Relaxed structures from a DFT study of the aqueous oxidation of the Si-Si bond of SiH2(OH)-Si(SiH3)2GeH3 (a cluster model of SiGe) by HO2⁻; 3 further explicit waters, multistep oxidation

They can include metastable forms and fragments. Learned potentials proposed many of the starting structures.

The reactants' complex (1 Ge, 19 H, 6 O and 4 Si atoms, charge -1, singlet), relaxed in B3LYP-D4 in a continuum of water:
30
pbc="F F F"
O -0.41 -1.532 -0.329
Si -1.325 -0.562 -1.239
Si -0.911 1.707 -0.739
Si -1.988 2.368 1.232
Si -1.615 3.121 -2.468
Ge 1.447 1.994 -0.431
O 0.467 -2.366 2.688
O -0.022 -1.093 2.207
O -0.795 -3.99 0.648
O 2.154 -1.788 -0.824
O 2.966 -2.19 1.721
H -0.734 -3.13 0.151
H -1.055 -0.736 -2.703
H -2.791 -0.813 -1.067
H -1.565 1.524 2.381
H -3.465 2.243 1.091
H -1.683 3.786 1.571
H -0.885 2.816 -3.729
H -1.373 4.551 -2.135
H -3.07 2.956 -2.733
H 1.842 3.486 -0.364
H 1.918 1.319 0.875
H 2.232 1.351 -1.598
H -0.198 -1.26 1.218
H 1.424 -2.351 2.401
H -0.392 -3.734 1.499
H 1.164 -1.664 -0.672
H 2.464 -0.935 -1.163
H 2.738 -2.052 0.761
H 3.459 -3.024 1.749

The products' complex (1 Ge, 19 H, 6 O and 4 Si atoms, charge -1, singlet), relaxed in B3LYP-D4 in a continuum of water:
30
pbc="F F F"
O -0.678 -0.035 1.638
Si 0.862 -0.457 1.688
Si 1.695 -0.358 -1.313
Si 3.312 -1.694 -2.368
Si 2.46 1.866 -1.22
Ge -0.326 -0.408 -2.605
O -1.429 2.303 0.599
O 1.437 -0.963 0.209
O -2.509 -1.433 0.353
O -2.187 0.491 3.748
O -4.325 -0.728 2.378
H -1.777 -0.914 0.807
H 1.738 0.683 2.095
H 1.124 -1.608 2.596
H 2.855 -3.107 -2.464
H 4.599 -1.671 -1.62
H 3.558 -1.184 -3.744
H 1.434 2.762 -0.619
H 2.739 2.338 -2.603
H 3.709 1.987 -0.42
H -1.42 0.488 -1.988
H -0.887 -1.843 -2.707
H -0.046 0.096 -4.037
H -2.255 1.456 3.8
H -0.894 2.437 -0.197
H -2.648 -0.977 -0.49
H -3.666 -0.259 2.937
H -1.569 0.316 2.976
H -3.789 -1.011 1.603
H -1.118 1.427 0.965

An intermediate (1 Ge, 19 H, 6 O and 4 Si atoms, charge -1, singlet), relaxed in B3LYP-D4 in a continuum of water:
30
pbc="F F F"
O -2.426 -0.272 -0.711
Si -1.478 -0.255 0.833
Si 0.096 1.346 -0.013
Si 2.111 1.535 1.158
Si -0.902 3.465 0.035
Ge 0.713 1.038 -2.306
O -0.265 -0.295 2.211
O -0.617 -1.313 3.211
O 0.739 -3.346 1.936
O 1.121 -2.597 -0.694
O -1.142 -2.099 -2.201
H -2.648 0.591 -1.092
H -2.578 0.322 1.669
H -1.474 -1.743 0.766
H 2.824 0.229 1.225
H 3.042 2.495 0.494
H 1.916 2.021 2.551
H -0.03 4.528 -0.54
H -1.236 3.873 1.429
H -2.175 3.472 -0.741
H 1.614 -0.203 -2.509
H -0.512 0.874 -3.235
H 1.515 2.256 -2.828
H -0.151 -2.104 2.836
H 0.87 -3.056 0.998
H 1.634 -3.486 2.281
H 1.644 -1.784 -0.763
H 0.308 -2.412 -1.229
H -1.648 -1.379 -1.731
H -0.864 -1.701 -3.04
